Relaxed structures from a DFT study of S at the Σ11 (113)[1-10] symmetric tilt grain boundary in bcc Mo

They can include metastable forms and reference structures, such as a clean host or a free molecule. Learned potentials proposed many of the starting structures, and made any amorphous part.

A periodic cell (Mo168S), relaxed in r2SCAN with the first 24 atoms held:
169
Lattice="6.6838 7.3892 0 -6.6838 7.3892 0 0 0 27.1508" pbc="T T T"
Mo -1.114 4.393 0.204
Mo 3.342 4.393 0.204
Mo -5.57 7.175 0.159
Mo -1.114 7.175 0.159
Mo 3.342 7.175 0.159
Mo 1.114 11.782 0.204
Mo -1.114 1.754 0.411
Mo -3.342 9.143 0.411
Mo 1.114 9.143 0.411
Mo -3.342 6.43 1.465
Mo 1.114 6.43 1.465
Mo 5.57 6.43 1.465
Mo -3.342 3.718 1.669
Mo 1.114 3.717 1.669
Mo -1.114 11.107 1.669
Mo -5.57 8.432 25.178
Mo -1.114 8.432 25.178
Mo 3.342 8.432 25.178
Mo 1.114 3.627 25.896
Mo -1.114 11.016 25.896
Mo 3.342 11.016 25.896
Mo -3.342 6.364 26.037
Mo 1.114 6.364 26.037
Mo 5.57 6.364 26.037
Mo -5.57 8.519 2.28
Mo -1.114 8.519 2.279
Mo 3.341 8.519 2.279
Mo -1.114 5.718 2.746
Mo 3.34 5.719 2.745
Mo 1.113 13.109 2.746
Mo -1.116 3.075 3.079
Mo -3.343 10.465 3.078
Mo 1.113 10.465 3.078
Mo 1.114 7.795 3.65
Mo -3.342 7.794 3.651
Mo 5.569 7.794 3.651
Mo -3.343 5.047 4.137
Mo 1.113 5.046 4.138
Mo -1.115 12.436 4.137
Mo 1.114 2.407 4.562
Mo -1.113 9.798 4.563
Mo 3.342 9.798 4.563
Mo -5.57 7.091 5.062
Mo -1.113 7.091 5.061
Mo 3.341 7.091 5.061
Mo -1.114 4.404 5.537
Mo 3.342 4.404 5.537
Mo 1.114 11.796 5.535
Mo -1.115 1.737 5.983
Mo -3.34 9.126 5.983
Mo 1.114 9.131 5.979
Mo -3.339 6.43 6.471
Mo 1.115 6.431 6.465
Mo 5.569 6.43 6.471
Mo -3.341 3.741 6.952
Mo 1.115 3.734 6.953
Mo -1.114 11.13 6.952
Mo -5.569 8.439 7.427
Mo -1.109 8.443 7.43
Mo 3.339 8.443 7.429
Mo -1.111 5.741 7.909
Mo 3.341 5.741 7.91
Mo 1.115 13.131 7.914
Mo -1.115 3.067 8.37
Mo -3.337 10.457 8.37
Mo 1.116 10.473 8.365
Mo -3.337 7.78 8.825
Mo 1.115 7.793 8.812
Mo 5.567 7.78 8.825
Mo -3.339 5.072 9.341
Mo 1.115 5.054 9.323
Mo -1.114 12.461 9.341
Mo 1.116 2.406 9.771
Mo -1.109 9.831 9.778
Mo 3.341 9.832 9.778
Mo -5.568 7.075 10.23
Mo -1.1 7.078 10.231
Mo 3.332 7.077 10.231
Mo -1.109 4.388 10.833
Mo 3.343 4.388 10.833
Mo 1.117 11.818 10.866
Mo -1.116 1.738 11.171
Mo -3.333 9.128 11.17
Mo 1.117 9.183 11.15
Mo 1.116 6.408 11.519
Mo -3.316 6.344 11.584
Mo 5.549 6.344 11.584
Mo 1.117 3.654 12.214
Mo -3.344 3.767 12.286
Mo -1.106 11.157 12.286
Mo -1.105 8.445 12.445
Mo 3.338 8.444 12.446
Mo -5.567 8.361 12.454
Mo -3.305 7.591 13.745
Mo 5.54 7.59 13.745
Mo -1.163 2.898 13.763
S 1.115 5.438 13.753
Mo -1.256 5.585 13.799
Mo 3.485 5.583 13.803
Mo 1.117 7.792 13.75
Mo -3.288 10.289 13.763
Mo 1.117 10.455 13.774
Mo 1.117 13.045 13.981
Mo -5.566 8.345 15.037
Mo -1.108 8.398 15.066
Mo 3.346 8.397 15.066
Mo -3.333 3.707 15.25
Mo 1.118 3.63 15.302
Mo -1.116 11.096 15.251
Mo -3.321 6.295 15.906
Mo 5.554 6.294 15.905
Mo 1.116 6.363 15.99
Mo -1.112 1.684 16.344
Mo -3.338 9.072 16.344
Mo 1.117 9.124 16.362
Mo -1.11 4.336 16.686
Mo 3.342 4.335 16.686
Mo 1.117 11.75 16.669
Mo -5.568 7.011 17.257
Mo -1.105 7.016 17.274
Mo 3.337 7.016 17.274
Mo 1.117 2.346 17.738
Mo -1.112 9.761 17.744
Mo 3.345 9.761 17.744
Mo -3.341 5.005 18.17
Mo 1.115 4.99 18.192
Mo -1.112 12.394 18.17
Mo -3.342 7.708 18.682
Mo 1.116 7.722 18.701
Mo 5.573 7.709 18.682
Mo -1.115 2.996 19.148
Mo -3.338 10.385 19.148
Mo 1.116 10.401 19.153
Mo -1.112 5.667 19.599
Mo 3.343 5.666 19.6
Mo 1.115 13.055 19.591
Mo -5.569 8.359 20.079
Mo -1.111 8.364 20.082
Mo 3.341 8.364 20.082
Mo 1.115 3.658 20.564
Mo -1.114 11.054 20.565
Mo 3.344 11.054 20.565
Mo -3.341 6.346 21.041
Mo 1.114 6.348 21.048
Mo 5.569 6.346 21.041
Mo -1.114 1.658 21.531
Mo -3.34 9.048 21.531
Mo 1.115 9.053 21.536
Mo -1.113 4.321 21.98
Mo 3.341 4.321 21.98
Mo 1.114 11.714 21.982
Mo -5.57 6.996 22.437
Mo -1.113 6.996 22.439
Mo 3.342 6.996 22.44
Mo 1.114 2.324 22.946
Mo -1.114 9.715 22.948
Mo 3.343 9.716 22.948
Mo -3.342 4.949 23.394
Mo 1.113 4.947 23.394
Mo -1.115 12.338 23.394
Mo -3.342 7.705 23.839
Mo 1.114 7.707 23.841
Mo 5.569 7.705 23.839
Mo -1.115 2.983 24.481
Mo -3.342 10.373 24.48
Mo 1.113 10.373 24.48
Mo -1.113 5.627 24.773
Mo 3.342 5.627 24.773
Mo 1.115 13.017 24.773

A periodic cell (Mo167S), relaxed in r2SCAN with the first 24 atoms held:
168
Lattice="6.6838 7.3892 0 -6.6838 7.3892 0 0 0 27.1508" pbc="T T T"
Mo -1.114 4.393 0.204
Mo 3.342 4.393 0.204
Mo -5.57 7.175 0.159
Mo -1.114 7.175 0.159
Mo 3.342 7.175 0.159
Mo 1.114 11.782 0.204
Mo -1.114 1.754 0.411
Mo -3.342 9.143 0.411
Mo 1.114 9.143 0.411
Mo -3.342 6.43 1.465
Mo 1.114 6.43 1.465
Mo 5.57 6.43 1.465
Mo -3.342 3.718 1.669
Mo 1.114 3.717 1.669
Mo -1.114 11.107 1.669
Mo -5.57 8.432 25.178
Mo -1.114 8.432 25.178
Mo 3.342 8.432 25.178
Mo 1.114 3.627 25.896
Mo -1.114 11.016 25.896
Mo 3.342 11.016 25.896
Mo -3.342 6.364 26.037
Mo 1.114 6.364 26.037
Mo 5.57 6.364 26.037
Mo -5.569 8.521 2.294
Mo -1.114 8.521 2.294
Mo 3.342 8.521 2.292
Mo -1.115 5.724 2.76
Mo 3.341 5.723 2.76
Mo 1.114 13.113 2.76
Mo -1.115 3.083 3.096
Mo -3.342 10.471 3.098
Mo 1.113 10.472 3.095
Mo -3.341 7.799 3.669
Mo 1.114 7.8 3.665
Mo 5.571 7.8 3.665
Mo -3.342 5.058 4.161
Mo 1.113 5.058 4.158
Mo -1.113 12.447 4.158
Mo 1.116 2.417 4.585
Mo -1.114 9.807 4.586
Mo 3.343 9.807 4.582
Mo -5.568 7.102 5.09
Mo -1.113 7.102 5.09
Mo 3.343 7.103 5.086
Mo -1.115 4.419 5.567
Mo 3.342 4.418 5.563
Mo 1.116 11.808 5.567
Mo -1.112 1.752 6.015
Mo -3.341 9.137 6.022
Mo 1.115 9.141 6.016
Mo -3.339 6.446 6.511
Mo 1.114 6.447 6.501
Mo 5.574 6.447 6.5
Mo -3.34 3.759 6.99
Mo 1.117 3.755 6.988
Mo -1.113 11.145 6.987
Mo -5.567 8.459 7.467
Mo -1.113 8.459 7.468
Mo 3.344 8.465 7.461
Mo 3.345 5.763 7.949
Mo -1.118 5.76 7.962
Mo 1.123 13.149 7.962
Mo -1.114 3.097 8.413
Mo -3.338 10.483 8.413
Mo 1.121 10.486 8.413
Mo -3.339 7.787 8.889
Mo 1.112 7.808 8.867
Mo 5.578 7.809 8.866
Mo -3.339 5.09 9.406
Mo 1.112 5.091 9.373
Mo -1.106 12.48 9.372
Mo 1.113 2.466 9.83
Mo -1.105 9.855 9.83
Mo 3.346 9.862 9.82
Mo -5.543 7.093 10.291
Mo -1.135 7.093 10.291
Mo 3.345 7.107 10.264
Mo -1.131 4.446 10.916
Mo 3.345 4.452 10.899
Mo 1.138 11.835 10.915
Mo -1.094 1.782 11.203
Mo -3.338 9.196 11.17
Mo 1.102 9.171 11.203
Mo 1.11 6.369 11.619
Mo 5.582 6.37 11.616
Mo -3.339 6.427 11.89
Mo -3.339 3.783 12.33
Mo 1.127 3.798 12.319
Mo -1.119 11.187 12.319
Mo -5.514 8.415 12.475
Mo -1.163 8.415 12.475
Mo 3.345 8.425 12.468
Mo 1.101 7.643 13.738
Mo 5.591 7.642 13.737
Mo -1.091 3.009 13.771
S -3.336 7.87 13.767
Mo -3.338 10.387 13.773
Mo 1.097 10.398 13.771
Mo -1.071 5.604 13.904
Mo 1.075 12.994 13.907
Mo 3.344 5.667 13.973
Mo -5.532 8.358 15.037
Mo -1.143 8.357 15.038
Mo 3.346 8.376 15.034
Mo -3.338 3.696 15.214
Mo 1.118 3.711 15.232
Mo -1.111 11.101 15.232
Mo -3.34 6.321 15.595
Mo 1.111 6.288 15.855
Mo 5.579 6.289 15.856
Mo -1.098 1.69 16.32
Mo -3.338 9.096 16.339
Mo 1.105 9.079 16.321
Mo -1.133 4.347 16.638
Mo 1.138 11.736 16.639
Mo 3.345 4.348 16.654
Mo -5.548 6.996 17.204
Mo -1.131 6.996 17.204
Mo 3.345 7.01 17.224
Mo 1.113 2.362 17.702
Mo -1.105 9.752 17.702
Mo 3.345 9.755 17.714
Mo -3.341 4.995 18.114
Mo 1.111 4.997 18.139
Mo -1.107 12.386 18.14
Mo -3.339 7.686 18.618
Mo 1.112 7.703 18.642
Mo 5.577 7.704 18.642
Mo -1.115 2.998 19.113
Mo -3.339 10.384 19.108
Mo 1.12 10.387 19.112
Mo -1.118 5.662 19.554
Mo 3.344 5.665 19.563
Mo 1.121 13.052 19.554
Mo -5.567 8.356 20.046
Mo -1.113 8.355 20.046
Mo 3.343 8.361 20.052
Mo 1.117 3.658 20.534
Mo -1.113 11.047 20.534
Mo 3.343 11.052 20.536
Mo -3.341 6.341 21.005
Mo 1.114 6.341 21.013
Mo 5.572 6.342 21.013
Mo -1.112 1.653 21.501
Mo -3.34 9.037 21.493
Mo 1.116 9.042 21.5
Mo -1.115 4.319 21.956
Mo 3.343 4.317 21.958
Mo 1.115 11.708 21.955
Mo -5.569 6.993 22.416
Mo -1.113 6.993 22.416
Mo 3.343 6.993 22.419
Mo 1.116 2.32 22.93
Mo -1.114 9.709 22.929
Mo 3.343 9.71 22.933
Mo -3.343 4.948 23.373
Mo 1.113 4.946 23.375
Mo -1.114 12.336 23.376
Mo -3.342 7.699 23.823
Mo 1.114 7.7 23.826
Mo 5.571 7.7 23.827
Mo -1.115 2.981 24.465
Mo -3.342 10.369 24.463
Mo 1.113 10.37 24.465
Mo -1.113 5.625 24.76
Mo 3.343 5.625 24.76
Mo 1.115 13.014 24.761

A periodic cell (Mo168S), relaxed in r2SCAN with the first 24 atoms held:
169
Lattice="6.6838 7.3892 0 -6.6838 7.3892 0 0 0 27.1508" pbc="T T T"
Mo -1.114 4.393 0.204
Mo 3.342 4.393 0.204
Mo -5.57 7.175 0.159
Mo -1.114 7.175 0.159
Mo 3.342 7.175 0.159
Mo 1.114 11.782 0.204
Mo -1.114 1.754 0.411
Mo -3.342 9.143 0.411
Mo 1.114 9.143 0.411
Mo -3.342 6.43 1.465
Mo 1.114 6.43 1.465
Mo 5.57 6.43 1.465
Mo -3.342 3.718 1.669
Mo 1.114 3.717 1.669
Mo -1.114 11.107 1.669
Mo -5.57 8.432 25.178
Mo -1.114 8.432 25.178
Mo 3.342 8.432 25.178
Mo 1.114 3.627 25.896
Mo -1.114 11.016 25.896
Mo 3.342 11.016 25.896
Mo -3.342 6.364 26.037
Mo 1.114 6.364 26.037
Mo 5.57 6.364 26.037
Mo -5.569 8.522 2.277
Mo -1.113 8.524 2.274
Mo 3.343 8.522 2.277
Mo -1.113 5.722 2.742
Mo 3.342 5.722 2.743
Mo 1.114 13.111 2.743
Mo -1.114 3.077 3.082
Mo -3.343 10.469 3.08
Mo 1.114 10.469 3.079
Mo -3.341 7.8 3.646
Mo 1.115 7.8 3.646
Mo 5.571 7.797 3.648
Mo -3.341 5.054 4.136
Mo 1.115 5.054 4.136
Mo -1.113 12.443 4.136
Mo 1.117 2.416 4.557
Mo -1.111 9.806 4.556
Mo 3.344 9.804 4.557
Mo -5.569 7.1 5.059
Mo -1.112 7.101 5.054
Mo 3.345 7.1 5.059
Mo -1.112 4.414 5.526
Mo 3.346 4.415 5.532
Mo 1.115 11.804 5.533
Mo -1.111 1.745 5.988
Mo -3.341 9.137 5.981
Mo 1.117 9.137 5.981
Mo -3.337 6.44 6.464
Mo 1.118 6.441 6.464
Mo 5.574 6.439 6.47
Mo -3.34 3.749 6.948
Mo 1.12 3.749 6.949
Mo -1.11 11.141 6.948
Mo -5.563 8.454 7.421
Mo -1.11 8.464 7.405
Mo 3.344 8.454 7.421
Mo -1.109 5.759 7.897
Mo 3.351 5.755 7.91
Mo 1.115 13.144 7.91
Mo -1.108 3.079 8.355
Mo -3.334 10.478 8.363
Mo 1.118 10.479 8.363
Mo -3.334 7.8 8.821
Mo 1.118 7.8 8.823
Mo 5.575 7.793 8.834
Mo -3.339 5.083 9.32
Mo 1.121 5.082 9.319
Mo -1.108 12.473 9.341
Mo 1.122 2.439 9.776
Mo -1.107 9.846 9.767
Mo 3.347 9.831 9.775
Mo -5.567 7.097 10.231
Mo -1.107 7.119 10.185
Mo 3.352 7.097 10.231
Mo -1.106 4.389 10.751
Mo 3.356 4.421 10.853
Mo 1.116 11.812 10.856
Mo -1.106 1.773 11.179
Mo -3.33 9.165 11.152
Mo 1.118 9.168 11.152
Mo -3.363 6.376 11.576
Mo 1.155 6.376 11.578
Mo 5.576 6.368 11.584
Mo 1.145 3.748 12.248
Mo -3.355 3.754 12.251
Mo -1.108 11.192 12.295
Mo -1.106 8.532 12.439
Mo -5.562 8.432 12.456
Mo 3.351 8.437 12.452
Mo -1.087 5.849 12.949
Mo -1.11 3.008 13.733
Mo 5.576 7.603 13.738
Mo -3.383 7.655 13.734
Mo 1.174 7.664 13.735
Mo -3.344 10.392 13.751
Mo 1.126 10.397 13.755
Mo 3.28 5.645 13.86
Mo 1.177 13.034 13.866
Mo -1.111 8.33 15.038
Mo -5.581 8.374 15.055
Mo 3.361 8.376 15.054
Mo 1.148 3.663 15.212
S -1.14 5.793 15.185
Mo -1.113 11.076 15.21
Mo 3.31 11.055 15.217
Mo -3.388 6.289 15.931
Mo 1.141 6.281 15.915
Mo 5.569 6.276 15.883
Mo -1.113 1.664 16.347
Mo -3.343 9.094 16.337
Mo 1.115 9.092 16.335
Mo 3.345 4.323 16.652
Mo 1.107 11.712 16.657
Mo -1.115 4.245 16.854
Mo 3.342 6.992 17.247
Mo -5.578 6.996 17.254
Mo -1.117 7.056 17.373
Mo 1.118 2.346 17.75
Mo 3.335 9.735 17.75
Mo -1.115 9.753 17.727
Mo -3.366 4.983 18.212
Mo 1.131 4.984 18.207
Mo -1.117 12.378 18.157
Mo -3.352 7.703 18.694
Mo 1.12 7.701 18.689
Mo 5.567 7.686 18.679
Mo -3.339 10.376 19.146
Mo 1.108 10.375 19.146
Mo -1.115 2.955 19.194
Mo -1.115 5.649 19.636
Mo 3.347 5.652 19.591
Mo 1.104 13.042 19.595
Mo -5.568 8.343 20.084
Mo 3.336 8.342 20.081
Mo -1.115 8.362 20.1
Mo 1.118 3.645 20.576
Mo -1.115 11.04 20.561
Mo 3.334 11.035 20.576
Mo 5.568 6.329 21.043
Mo -3.344 6.335 21.052
Mo 1.113 6.335 21.051
Mo -1.116 1.644 21.532
Mo -3.343 9.038 21.533
Mo 1.113 9.037 21.532
Mo -1.117 4.311 22
Mo 3.341 4.311 21.983
Mo 1.11 11.7 21.984
Mo -5.573 6.985 22.442
Mo -1.115 6.988 22.449
Mo 3.342 6.986 22.441
Mo 1.115 2.317 22.95
Mo 3.34 9.705 22.949
Mo -1.115 9.71 22.951
Mo -3.345 4.941 23.399
Mo 1.114 4.942 23.398
Mo -1.116 12.331 23.394
Mo -3.343 7.7 23.842
Mo 1.113 7.701 23.842
Mo 5.569 7.697 23.842
Mo -1.114 2.978 24.481
Mo -3.342 10.368 24.483
Mo 1.113 10.368 24.482
Mo -1.113 5.624 24.779
Mo 3.343 5.624 24.773
Mo 1.113 13.013 24.774

A periodic cell (Mo168S), relaxed in r2SCAN with the first 24 atoms held:
169
Lattice="6.6838 7.3892 0 -6.6838 7.3892 0 0 0 27.1508" pbc="T T T"
Mo -1.114 4.393 0.204
Mo 3.342 4.393 0.204
Mo -5.57 7.175 0.159
Mo -1.114 7.175 0.159
Mo 3.342 7.175 0.159
Mo 1.114 11.782 0.204
Mo -1.114 1.754 0.411
Mo -3.342 9.143 0.411
Mo 1.114 9.143 0.411
Mo -3.342 6.43 1.465
Mo 1.114 6.43 1.465
Mo 5.57 6.43 1.465
Mo -3.342 3.718 1.669
Mo 1.114 3.717 1.669
Mo -1.114 11.107 1.669
Mo -5.57 8.432 25.178
Mo -1.114 8.432 25.178
Mo 3.342 8.432 25.178
Mo 1.114 3.627 25.896
Mo -1.114 11.016 25.896
Mo 3.342 11.016 25.896
Mo -3.342 6.364 26.037
Mo 1.114 6.364 26.037
Mo 5.57 6.364 26.037
Mo -5.578 8.531 2.275
Mo -1.122 8.532 2.273
Mo 3.334 8.53 2.276
Mo -1.12 5.733 2.744
Mo 3.334 5.734 2.747
Mo 1.106 13.122 2.745
Mo -1.124 3.093 3.083
Mo -3.353 10.483 3.082
Mo 1.103 10.482 3.082
Mo -3.354 7.818 3.643
Mo 1.102 7.815 3.646
Mo 5.558 7.815 3.647
Mo -3.356 5.072 4.137
Mo 1.099 5.073 4.142
Mo -1.13 12.461 4.138
Mo 1.099 2.439 4.558
Mo -1.129 9.826 4.56
Mo 3.325 9.823 4.561
Mo -5.589 7.123 5.057
Mo -1.131 7.125 5.059
Mo 3.324 7.121 5.063
Mo -1.132 4.439 5.535
Mo 3.321 4.441 5.541
Mo 1.093 11.827 5.534
Mo -1.136 1.774 5.981
Mo -3.366 9.169 5.981
Mo 1.094 9.165 5.985
Mo -3.363 6.478 6.46
Mo 1.092 6.474 6.475
Mo 5.544 6.47 6.466
Mo -3.362 3.776 6.95
Mo 1.089 3.783 6.963
Mo -1.142 11.17 6.955
Mo -5.601 8.504 7.41
Mo -1.14 8.502 7.408
Mo 3.318 8.489 7.432
Mo -1.14 5.792 7.901
Mo 3.312 5.793 7.924
Mo 1.078 13.178 7.895
Mo -1.138 3.125 8.38
Mo -3.371 10.521 8.379
Mo 1.083 10.508 8.37
Mo 1.089 7.848 8.834
Mo -3.382 7.858 8.816
Mo 5.538 7.852 8.822
Mo -3.385 5.105 9.273
Mo -1.151 12.519 9.334
Mo 1.083 5.13 9.35
Mo 1.086 2.507 9.806
Mo -1.143 9.914 9.801
Mo 3.312 9.877 9.796
Mo -1.158 7.219 10.141
Mo 3.304 7.133 10.245
Mo -5.642 7.165 10.176
Mo -1.165 4.436 10.826
Mo 3.309 4.473 10.908
Mo 1.076 11.853 10.881
Mo -1.127 1.806 11.194
Mo -3.364 9.238 11.175
Mo 1.125 9.231 11.173
Mo -3.591 6.37 11.459
Mo 1.097 6.399 11.611
Mo 5.538 6.411 11.554
Mo -1.113 11.3 12.34
Mo -3.374 3.756 12.351
Mo 1.135 3.767 12.363
S -1.405 6.304 12.352
Mo -5.555 8.435 12.455
Mo 3.341 8.456 12.469
Mo -1.059 8.695 12.511
Mo -3.227 7.558 13.692
Mo 5.598 7.596 13.727
Mo -1.072 2.931 13.842
Mo 1.17 7.667 13.753
Mo -3.324 10.363 13.815
Mo 1.159 10.413 13.815
Mo 3.337 5.636 14.061
Mo 1.193 13.04 14.084
Mo -0.939 5.556 14.451
Mo -5.488 8.297 15.024
Mo -1.04 8.328 15.097
Mo 3.378 8.325 15.062
Mo 1.19 3.597 15.306
Mo -1.077 11.025 15.251
Mo 3.386 11.024 15.293
Mo -3.294 6.236 15.889
Mo 1.182 6.234 15.9
Mo 5.611 6.235 15.865
Mo -3.281 9.003 16.349
Mo -1.067 1.625 16.357
Mo 1.165 9.035 16.376
Mo 3.394 4.27 16.696
Mo 1.152 11.673 16.695
Mo -1.065 4.25 16.782
Mo -5.529 6.953 17.252
Mo -1.063 6.955 17.304
Mo 3.388 6.954 17.263
Mo 1.167 2.283 17.744
Mo -1.071 9.692 17.752
Mo 3.379 9.69 17.757
Mo -3.308 4.949 18.191
Mo 1.161 4.94 18.195
Mo -1.076 12.339 18.165
Mo 5.605 7.646 18.671
Mo -3.302 7.651 18.681
Mo 1.153 7.652 18.687
Mo -3.301 10.339 19.15
Mo -1.078 2.945 19.16
Mo 1.146 10.348 19.159
Mo -1.082 5.622 19.62
Mo 3.377 5.619 19.602
Mo 1.141 13.013 19.596
Mo -5.538 8.318 20.085
Mo -1.084 8.326 20.1
Mo 3.371 8.319 20.089
Mo 1.144 3.618 20.57
Mo -1.087 11.014 20.567
Mo 3.367 11.012 20.573
Mo -3.318 6.309 21.048
Mo 1.14 6.309 21.049
Mo 5.595 6.307 21.04
Mo -1.091 1.62 21.525
Mo -3.319 9.014 21.529
Mo 1.137 9.015 21.53
Mo -1.093 4.29 21.99
Mo 3.363 4.291 21.986
Mo 1.133 11.683 21.989
Mo -5.553 6.969 22.441
Mo -1.097 6.97 22.448
Mo 3.36 6.968 22.442
Mo 1.131 2.303 22.949
Mo 3.358 9.693 22.949
Mo -1.098 9.694 22.951
Mo -3.331 4.928 23.398
Mo 1.127 4.927 23.397
Mo -1.102 12.317 23.395
Mo -3.332 7.688 23.84
Mo 1.124 7.689 23.84
Mo 5.58 7.686 23.838
Mo -1.108 2.967 24.48
Mo -3.336 10.358 24.48
Mo 1.12 10.358 24.48
Mo -1.107 5.616 24.776
Mo 3.349 5.616 24.775
Mo 1.12 13.006 24.776

A periodic cell (Mo168S), relaxed in r2SCAN with the first 24 atoms held:
169
Lattice="6.6838 7.3892 0 -6.6838 7.3892 0 0 0 27.1508" pbc="T T T"
Mo -1.114 4.393 0.204
Mo 3.342 4.393 0.204
Mo -5.57 7.175 0.159
Mo -1.114 7.175 0.159
Mo 3.342 7.175 0.159
Mo 1.114 11.782 0.204
Mo -1.114 1.754 0.411
Mo -3.342 9.143 0.411
Mo 1.114 9.143 0.411
Mo -3.342 6.43 1.465
Mo 1.114 6.43 1.465
Mo 5.57 6.43 1.465
Mo -3.342 3.718 1.669
Mo 1.114 3.717 1.669
Mo -1.114 11.107 1.669
Mo -5.57 8.432 25.178
Mo -1.114 8.432 25.178
Mo 3.342 8.432 25.178
Mo 1.114 3.627 25.896
Mo -1.114 11.016 25.896
Mo 3.342 11.016 25.896
Mo -3.342 6.364 26.037
Mo 1.114 6.364 26.037
Mo 5.57 6.364 26.037
Mo -5.569 8.526 2.279
Mo -1.113 8.528 2.277
Mo 3.343 8.526 2.279
Mo -1.114 5.73 2.749
Mo 3.342 5.729 2.746
Mo 1.114 13.119 2.747
Mo -1.114 3.091 3.079
Mo -3.341 10.477 3.084
Mo 1.114 10.477 3.083
Mo -3.34 7.808 3.649
Mo 1.115 7.808 3.649
Mo 5.571 7.811 3.65
Mo -3.342 5.065 4.143
Mo 1.116 5.064 4.143
Mo -1.113 12.455 4.137
Mo 1.119 2.43 4.564
Mo -1.113 9.814 4.57
Mo 3.342 9.82 4.564
Mo -5.567 7.114 5.068
Mo -1.112 7.114 5.066
Mo 3.343 7.114 5.068
Mo -1.112 4.434 5.541
Mo 3.345 4.431 5.539
Mo 1.115 11.819 5.538
Mo -1.112 1.776 5.973
Mo -3.339 9.157 5.99
Mo 1.114 9.157 5.99
Mo -3.338 6.465 6.479
Mo 1.115 6.465 6.48
Mo 5.573 6.46 6.471
Mo -1.111 11.163 6.948
Mo -3.34 3.774 6.966
Mo 1.118 3.774 6.967
Mo -5.567 8.49 7.423
Mo -1.111 8.479 7.435
Mo 3.343 8.49 7.422
Mo -1.111 5.781 7.924
Mo 3.348 5.772 7.92
Mo 1.115 13.161 7.921
Mo -1.111 3.137 8.382
Mo -3.34 10.502 8.375
Mo 1.118 10.503 8.375
Mo -3.346 7.818 8.824
Mo 1.125 7.818 8.824
Mo 5.573 7.876 8.782
Mo -3.348 5.111 9.342
Mo 1.125 5.111 9.342
Mo -1.111 12.497 9.318
Mo 1.136 2.502 9.803
Mo -1.11 9.87 9.764
Mo 3.328 9.891 9.803
Mo -5.555 7.134 10.198
Mo 3.334 7.133 10.198
Mo -1.111 7.175 10.247
Mo -1.11 4.445 10.878
Mo 3.46 4.432 11.004
Mo 1.004 11.821 11.004
Mo -3.387 9.174 11.14
Mo 1.167 9.172 11.139
Mo -1.11 1.856 11.166
Mo 5.575 6.557 11.438
Mo -3.444 6.338 11.583
Mo 1.224 6.337 11.582
Mo -3.347 3.767 12.328
Mo 1.126 3.768 12.33
Mo -5.574 8.463 12.455
Mo 3.353 8.463 12.454
Mo -1.109 9.613 12.525
S -1.114 7.169 12.585
Mo -1.111 12.15 13.111
Mo 5.575 7.616 13.709
Mo -3.28 7.74 13.669
Mo 1.059 7.737 13.668
Mo -1.112 2.953 13.812
Mo -3.421 10.414 13.847
Mo 1.2 10.412 13.846
Mo 3.233 5.654 14.164
Mo 1.229 13.043 14.163
Mo -1.111 5.526 14.26
Mo -5.556 8.323 15.036
Mo 3.337 8.321 15.035
Mo -1.109 8.37 14.985
Mo 1.103 3.631 15.299
Mo 3.358 11.02 15.297
Mo -1.109 11.016 15.377
Mo -3.327 6.267 15.827
Mo 1.105 6.266 15.827
Mo 5.574 6.248 15.879
Mo -1.11 1.622 16.361
Mo -3.333 9.021 16.351
Mo 1.114 9.02 16.35
Mo -1.11 4.267 16.735
Mo 3.328 4.298 16.718
Mo 1.137 11.686 16.719
Mo -1.111 6.955 17.243
Mo -5.562 6.961 17.254
Mo 3.341 6.961 17.254
Mo 1.119 2.296 17.745
Mo -1.109 9.683 17.734
Mo 3.345 9.685 17.744
Mo -3.334 4.957 18.179
Mo 1.111 4.956 18.18
Mo -1.111 12.351 18.191
Mo -3.337 7.655 18.669
Mo 1.115 7.654 18.669
Mo 5.573 7.654 18.678
Mo -1.112 2.958 19.155
Mo -3.338 10.348 19.151
Mo 1.116 10.348 19.151
Mo -1.112 5.635 19.597
Mo 3.343 5.629 19.597
Mo 1.118 13.02 19.598
Mo -5.566 8.325 20.084
Mo -1.112 8.328 20.078
Mo 3.342 8.324 20.084
Mo 1.114 3.631 20.563
Mo -1.111 11.018 20.565
Mo 3.346 11.019 20.562
Mo -3.338 6.315 21.042
Mo 1.112 6.315 21.042
Mo 5.572 6.315 21.047
Mo -1.112 1.628 21.521
Mo -3.341 9.019 21.522
Mo 1.116 9.019 21.522
Mo -1.113 4.295 21.988
Mo 3.343 4.296 21.985
Mo 1.115 11.686 21.985
Mo -5.568 6.974 22.44
Mo -1.114 6.975 22.438
Mo 3.343 6.974 22.438
Mo 1.116 2.306 22.948
Mo -1.113 9.695 22.946
Mo 3.342 9.694 22.948
Mo -3.342 4.931 23.392
Mo 1.114 4.933 23.392
Mo -1.114 12.32 23.393
Mo -3.341 7.691 23.838
Mo 1.114 7.69 23.837
Mo 5.57 7.691 23.839
Mo -1.114 2.972 24.476
Mo -3.342 10.361 24.477
Mo 1.113 10.36 24.478
Mo -1.113 5.619 24.776
Mo 3.342 5.617 24.775
Mo 1.115 13.008 24.775
